Relaxed structures from a DFT study of these cases:
- the reaction Y* + HCOOH(g) → Y(HCOO)* + H* (on O) at a top Y atom (originally bonded to 5 O) on bare bixbyite Y2O3(111)
- a top Y atom (originally bonded to 5 O) carrying 1 HCOO (the surface has 1 H on its O atoms) on bare bixbyite Y2O3(111)

They can include metastable forms and reference structures, such as a clean host or a free molecule. Learned potentials proposed many of the starting structures, and made any amorphous part.

A slab (CH2O74Y48), relaxed in r2SCAN+rVV10 with the first 40 atoms held:
125
Lattice="14.9658 0 0 -7.4829 12.9608 0 0 0 27.5" pbc="T T F"
O -0.028 6.558 6
O -1.793 9.699 6
O 1.81 9.658 6
O 3.585 6.307 6.317
O -3.818 6.697 6.316
O 0.222 12.912 6.317
O 9.199 3.11 6.449
O 7.665 6.412 6.45
O 10.955 0.029 6.457
O 5.573 3.434 6.451
O 2.027 3.454 6.459
O 9.457 9.473 6.458
Y -0.003 8.639 6.75
Y 7.278 2.026 6.811
Y 9.565 5.29 6.811
Y 5.596 5.64 6.811
Y -1.866 5.791 6.893
Y 3.394 8.45 6.894
Y -1.538 11.675 6.894
Y 11.103 2.109 7.04
Y 3.754 2.286 7.041
Y 1.62 5.534 7.039
Y 7.582 8.562 7.041
Y -3.504 8.785 7.039
Y 1.873 11.597 7.039
Y 0.318 2.337 7.259
Y -5.621 11.512 7.259
Y 5.294 12.068 7.259
O 1.976 0.774 7.368
O 13.301 1.325 7.368
O 7.161 10.857 7.368
O 5.379 0.816 7.641
O 11.563 4.25 7.64
O 5.496 7.889 7.642
O -0.355 4.382 7.806
O 3.86 10.463 7.805
O -3.515 11.071 7.805
O -1.696 7.598 8.076
O 1.743 7.694 8.076
O -0.058 10.624 8.076
O 7.546 2.293 8.974
O 5.674 5.273 8.973
O 9.207 5.399 8.976
O 10.999 1.895 9.214
O 3.616 2.489 9.207
O 7.824 8.567 9.206
O 0.272 2.104 9.45
O 1.986 5.143 9.371
O -4.052 8.655 9.357
O -5.806 11.651 9.437
O 2.042 12.135 9.356
O 5.52 12.148 9.431
Y 2.138 0.884 9.81
Y 5.59 1.332 9.823
Y 11.01 4.154 9.809
Y 5.853 7.435 9.796
Y 7.177 10.664 9.801
Y 13.114 1.386 9.874
Y -0.012 4.324 10.027
Y 7.476 4.314 10.016
Y -3.738 10.801 10.012
Y 3.734 10.795 10.002
Y 9.09 1.177 10.218
Y 3.933 4.484 10.211
Y 1.819 7.271 10.221
Y 9.386 7.292 10.219
Y -2.142 7.765 10.2
Y 0.303 10.945 10.227
O -0.294 6.537 10.613
O -1.698 9.946 10.584
O 12.942 3.479 10.715
O 5.471 9.439 10.653
O 2.001 9.476 10.65
O -3.457 12.953 10.676
O 7.15 0.07 10.826
O 11.337 6.148 10.819
O 3.954 6.748 10.812
O 5.733 3.251 11.039
O 9.281 3.376 11.051
O 7.407 6.355 11.055
O 1.672 1.06 11.944
O 13.143 0.855 12.03
O 7.509 10.993 11.951
O 0.332 4.263 12.244
O -3.986 10.536 12.222
O 3.775 11.144 12.183
O 9.477 0.772 12.356
O 3.374 4.396 12.379
O 9.576 7.828 12.388
O 0.285 10.73 12.611
O 1.647 7.369 12.723
O -1.996 7.863 12.672
Y -0.323 6.317 12.792
Y -1.858 10.093 12.767
Y 2.227 9.655 12.877
Y 5.626 9.919 12.878
Y -1.666 3.088 13.015
Y 11.206 6.36 12.99
Y 3.822 6.536 12.983
Y -3.97 12.825 12.981
Y 7.407 0.071 13.118
Y 1.857 2.874 13.138
Y 9.023 9.935 13.12
Y 0.05 0.053 13.171
Y 11.387 0.155 13.225
Y 9.345 3.013 13.22
Y 5.387 3.363 13.205
Y 7.678 6.606 13.219
O 7.283 2.276 13.521
O 4.059 8.604 13.531
O -2.044 5.176 13.582
O 9.38 5.216 13.587
O 5.744 5.544 13.573
O -1.999 12.129 13.554
O 3.796 1.953 13.704
O 7.265 8.698 13.712
O 11.346 2.305 13.766
O 0.015 2.065 14.023
O -5.722 11.921 14.008
O 5.728 11.892 14.236
O 2.616 11.44 14.683
H 5.764 11.711 15.179
O 0.843 12.666 15.271
C 1.763 11.872 15.523
H 1.86 11.507 16.562

A slab (CH2O74Y48), relaxed in r2SCAN+rVV10 with the first 40 atoms held:
125
Lattice="14.9658 0 0 -7.4829 12.9608 0 0 0 27.5" pbc="T T F"
O -0.028 6.558 6
O -1.793 9.699 6
O 1.81 9.658 6
O 3.585 6.307 6.317
O -3.818 6.697 6.316
O 0.222 12.912 6.317
O 9.199 3.11 6.449
O 7.665 6.412 6.45
O 10.955 0.029 6.457
O 5.573 3.434 6.451
O 2.027 3.454 6.459
O 9.457 9.473 6.458
Y -0.003 8.639 6.75
Y 7.278 2.026 6.811
Y 9.565 5.29 6.811
Y 5.596 5.64 6.811
Y -1.866 5.791 6.893
Y 3.394 8.45 6.894
Y -1.538 11.675 6.894
Y 11.103 2.109 7.04
Y 3.754 2.286 7.041
Y 1.62 5.534 7.039
Y 7.582 8.562 7.041
Y -3.504 8.785 7.039
Y 1.873 11.597 7.039
Y 0.318 2.337 7.259
Y -5.621 11.512 7.259
Y 5.294 12.068 7.259
O 1.976 0.774 7.368
O 13.301 1.325 7.368
O 7.161 10.857 7.368
O 5.379 0.816 7.641
O 11.563 4.25 7.64
O 5.496 7.889 7.642
O -0.355 4.382 7.806
O 3.86 10.463 7.805
O -3.515 11.071 7.805
O -1.696 7.598 8.076
O 1.743 7.694 8.076
O -0.058 10.624 8.076
O 7.546 2.294 8.975
O 5.676 5.284 8.974
O 9.206 5.409 8.974
O 11.003 1.912 9.207
O 3.622 2.476 9.212
O 7.818 8.572 9.214
O 1.999 5.131 9.35
O 0.276 2.104 9.448
O -4.052 8.652 9.359
O -5.803 11.646 9.438
O 2.046 12.133 9.356
O 5.509 12.155 9.445
Y 2.138 0.873 9.83
Y 5.601 1.322 9.831
Y 10.999 4.167 9.809
Y 5.848 7.454 9.808
Y 7.172 10.664 9.83
Y 13.109 1.398 9.857
Y 0.001 4.322 9.998
Y 7.478 4.319 10.022
Y -3.743 10.797 10.016
Y 3.735 10.796 10.016
Y 9.115 1.2 10.213
Y 3.947 4.473 10.203
Y 1.826 7.231 10.201
Y 9.379 7.297 10.225
Y -2.144 7.762 10.198
Y 0.311 10.935 10.209
O -0.297 6.524 10.602
O 1.99 9.435 10.609
O -1.692 9.942 10.588
O -2.008 3.51 10.676
O 5.446 9.462 10.68
O -3.441 12.939 10.681
O 11.335 6.152 10.822
O 3.959 6.736 10.818
O 7.192 0.057 10.85
O 5.728 3.248 11.024
O 9.274 3.408 11.072
O 7.405 6.361 11.06
O 1.677 1.026 11.955
O 13.092 0.968 12.022
O 7.535 10.971 11.959
O 0.345 4.244 12.225
O -3.969 10.525 12.236
O 3.614 11.122 12.242
O 9.58 0.89 12.316
O 3.38 4.373 12.374
O 9.584 7.808 12.401
O 0.312 10.693 12.615
O 1.65 7.301 12.681
O -1.986 7.85 12.68
Y -0.332 6.305 12.777
Y 2.179 9.517 12.801
Y -1.855 10.089 12.769
Y -1.532 3.108 12.92
Y 11.197 6.337 12.99
Y 3.853 6.511 12.986
Y 5.614 9.969 12.99
Y -3.96 12.804 12.995
Y 7.518 0.008 13.09
Y 1.875 2.827 13.135
Y 9.023 9.92 13.14
Y 11.475 0.067 13.237
Y 5.367 3.334 13.19
Y 7.682 6.599 13.227
Y 9.245 2.97 13.285
Y 7.467 12.94 13.28
O 7.23 2.207 13.428
O -2.042 5.142 13.57
O 9.383 5.182 13.612
O 5.758 5.51 13.57
O 4.015 8.585 13.567
O -1.931 12.135 13.553
O 3.795 1.929 13.727
O 7.265 8.675 13.719
O 0.027 2.069 14.027
O 11.47 2.367 13.964
O -5.7 11.9 14.027
O 5.671 11.9 14.045
O 1.785 12.619 14.843
H 11.455 2.608 14.897
O 9.287 1.806 15.497
C 9.327 0.586 15.724
H 9.433 0.256 16.773

A slab (CH2O74Y48), relaxed in r2SCAN+rVV10 with the first 40 atoms held:
125
Lattice="14.9658 0 0 -7.4829 12.9608 0 0 0 27.5" pbc="T T F"
O -0.028 6.558 6
O -1.793 9.699 6
O 1.81 9.658 6
O 3.585 6.307 6.317
O -3.818 6.697 6.316
O 0.222 12.912 6.317
O 9.199 3.11 6.449
O 7.665 6.412 6.45
O 10.955 0.029 6.457
O 5.573 3.434 6.451
O 2.027 3.454 6.459
O 9.457 9.473 6.458
Y -0.003 8.639 6.75
Y 7.278 2.026 6.811
Y 9.565 5.29 6.811
Y 5.596 5.64 6.811
Y -1.866 5.791 6.893
Y 3.394 8.45 6.894
Y -1.538 11.675 6.894
Y 11.103 2.109 7.04
Y 3.754 2.286 7.041
Y 1.62 5.534 7.039
Y 7.582 8.562 7.041
Y -3.504 8.785 7.039
Y 1.873 11.597 7.039
Y 0.318 2.337 7.259
Y -5.621 11.512 7.259
Y 5.294 12.068 7.259
O 1.976 0.774 7.368
O 13.301 1.325 7.368
O 7.161 10.857 7.368
O 5.379 0.816 7.641
O 11.563 4.25 7.64
O 5.496 7.889 7.642
O -0.355 4.382 7.806
O 3.86 10.463 7.805
O -3.515 11.071 7.805
O -1.696 7.598 8.076
O 1.743 7.694 8.076
O -0.058 10.624 8.076
O 7.539 2.293 8.982
O 5.677 5.273 8.982
O 9.203 5.404 8.979
O 10.996 1.906 9.212
O 3.638 2.482 9.218
O 7.817 8.573 9.215
O 0.291 2.112 9.442
O 2.008 5.132 9.352
O -4.055 8.653 9.357
O -5.805 11.651 9.437
O 2.033 12.134 9.354
O 5.507 12.154 9.435
Y 2.138 0.876 9.833
Y 5.596 1.317 9.827
Y 13.128 1.405 9.848
Y 11.004 4.158 9.817
Y 5.85 7.461 9.81
Y 7.169 10.67 9.832
Y -0.006 4.322 10.011
Y 7.491 4.321 10.031
Y -3.75 10.798 10.014
Y 3.735 10.806 10.018
Y 9.105 1.196 10.22
Y 3.943 4.484 10.195
Y 1.822 7.238 10.201
Y 9.38 7.298 10.229
Y -2.147 7.759 10.198
Y 0.306 10.925 10.194
O -0.295 6.532 10.597
O 1.983 9.442 10.607
O -1.699 9.944 10.586
O -2.008 3.511 10.669
O 5.443 9.466 10.679
O -3.441 12.941 10.68
O 11.33 6.154 10.823
O 3.959 6.743 10.814
O 7.171 0.047 10.857
O 5.761 3.224 11.085
O 9.27 3.393 11.088
O 7.4 6.36 11.066
O 13.201 0.923 11.967
O 1.693 1.035 11.958
O 7.538 10.969 11.959
O 0.357 4.264 12.222
O -3.977 10.534 12.232
O 3.606 11.147 12.228
O 9.477 0.85 12.337
O 3.382 4.393 12.377
O 9.578 7.818 12.401
O 0.298 10.684 12.619
O 1.661 7.321 12.677
O -1.989 7.862 12.666
Y -0.326 6.307 12.776
Y 2.193 9.543 12.8
Y -1.885 10.08 12.765
Y -1.608 3.099 12.969
Y 11.206 6.35 12.997
Y 3.841 6.558 12.985
Y 5.61 10.006 12.992
Y -3.968 12.818 13
Y 1.83 2.838 13.138
Y 9.016 9.925 13.146
Y 0.06 12.857 13.073
Y 11.522 0.167 13.193
Y 5.26 3.413 13.185
Y 7.684 6.61 13.231
Y 9.466 2.984 13.31
Y 7.469 12.953 13.279
O -2.029 5.182 13.562
O 9.391 5.201 13.609
O 5.734 5.538 13.595
O 4.015 8.615 13.573
O -1.937 12.137 13.559
O 3.776 1.956 13.749
O 7.182 2.223 13.716
O 11.44 2.347 13.684
O 7.255 8.684 13.719
O 0.02 2.07 14.033
O -5.687 11.903 14.028
O 5.667 11.931 14.037
H 7.327 2.139 14.671
O 1.672 12.591 14.89
O 9.143 1.788 15.505
C 9.355 0.578 15.717
H 9.763 0.291 16.703

A slab (CH2O74Y48), relaxed in r2SCAN+rVV10 with the first 40 atoms held:
125
Lattice="14.9658 0 0 -7.4829 12.9608 0 0 0 27.5" pbc="T T F"
O -0.028 6.558 6
O -1.793 9.699 6
O 1.81 9.658 6
O 3.585 6.307 6.317
O -3.818 6.697 6.316
O 0.222 12.912 6.317
O 9.199 3.11 6.449
O 7.665 6.412 6.45
O 10.955 0.029 6.457
O 5.573 3.434 6.451
O 2.027 3.454 6.459
O 9.457 9.473 6.458
Y -0.003 8.639 6.75
Y 7.278 2.026 6.811
Y 9.565 5.29 6.811
Y 5.596 5.64 6.811
Y -1.866 5.791 6.893
Y 3.394 8.45 6.894
Y -1.538 11.675 6.894
Y 11.103 2.109 7.04
Y 3.754 2.286 7.041
Y 1.62 5.534 7.039
Y 7.582 8.562 7.041
Y -3.504 8.785 7.039
Y 1.873 11.597 7.039
Y 0.318 2.337 7.259
Y -5.621 11.512 7.259
Y 5.294 12.068 7.259
O 1.976 0.774 7.368
O 13.301 1.325 7.368
O 7.161 10.857 7.368
O 5.379 0.816 7.641
O 11.563 4.25 7.64
O 5.496 7.889 7.642
O -0.355 4.382 7.806
O 3.86 10.463 7.805
O -3.515 11.071 7.805
O -1.696 7.598 8.076
O 1.743 7.694 8.076
O -0.058 10.624 8.076
O 7.539 2.294 8.982
O 5.677 5.273 8.982
O 9.203 5.403 8.979
O 10.996 1.906 9.212
O 3.638 2.482 9.218
O 7.817 8.573 9.215
O 0.291 2.112 9.442
O 2.008 5.132 9.352
O -4.055 8.652 9.357
O -5.805 11.651 9.437
O 2.033 12.134 9.354
O 5.507 12.154 9.435
Y 2.138 0.876 9.833
Y 5.595 1.316 9.828
Y 13.128 1.405 9.848
Y 11.004 4.158 9.817
Y 5.85 7.461 9.81
Y 7.169 10.67 9.832
Y -0.006 4.322 10.011
Y 7.491 4.32 10.031
Y -3.75 10.798 10.014
Y 3.735 10.806 10.018
Y 9.105 1.196 10.219
Y 3.943 4.484 10.194
Y 1.822 7.238 10.2
Y 9.38 7.298 10.229
Y -2.147 7.759 10.198
Y 0.306 10.925 10.194
O -0.295 6.533 10.597
O 1.983 9.442 10.607
O -1.699 9.944 10.586
O -2.008 3.512 10.669
O 5.443 9.466 10.678
O -3.441 12.941 10.68
O 11.33 6.154 10.823
O 3.958 6.743 10.814
O 7.171 0.047 10.857
O 5.761 3.224 11.085
O 9.27 3.393 11.089
O 7.4 6.36 11.067
O 13.201 0.923 11.967
O 1.694 1.035 11.958
O 7.538 10.969 11.959
O 0.357 4.264 12.222
O -3.977 10.534 12.232
O 3.606 11.147 12.228
O 9.478 0.851 12.336
O 3.382 4.393 12.376
O 9.578 7.819 12.401
O 0.298 10.684 12.619
O 1.661 7.321 12.678
O -1.989 7.862 12.667
Y -0.325 6.307 12.776
Y 2.193 9.544 12.8
Y -1.885 10.08 12.765
Y -1.608 3.099 12.969
Y 11.207 6.35 12.997
Y 3.84 6.558 12.984
Y 5.61 10.006 12.992
Y -3.968 12.818 13
Y 1.831 2.837 13.138
Y 9.016 9.925 13.146
Y 0.061 12.856 13.073
Y 11.52 0.167 13.194
Y 5.259 3.413 13.185
Y 7.684 6.61 13.231
Y 9.466 2.984 13.31
Y 7.468 12.953 13.279
O -2.029 5.182 13.563
O 9.391 5.201 13.609
O 5.734 5.538 13.595
O 4.015 8.615 13.573
O -1.936 12.138 13.559
O 7.182 2.224 13.717
O 11.44 2.347 13.685
O 7.255 8.684 13.719
O 3.776 1.956 13.75
O 0.02 2.071 14.033
O -5.687 11.903 14.028
O 5.666 11.932 14.038
H 7.323 2.14 14.672
O 1.678 12.585 14.886
O 9.144 1.781 15.506
C 9.355 0.571 15.718
H 9.754 0.281 16.706
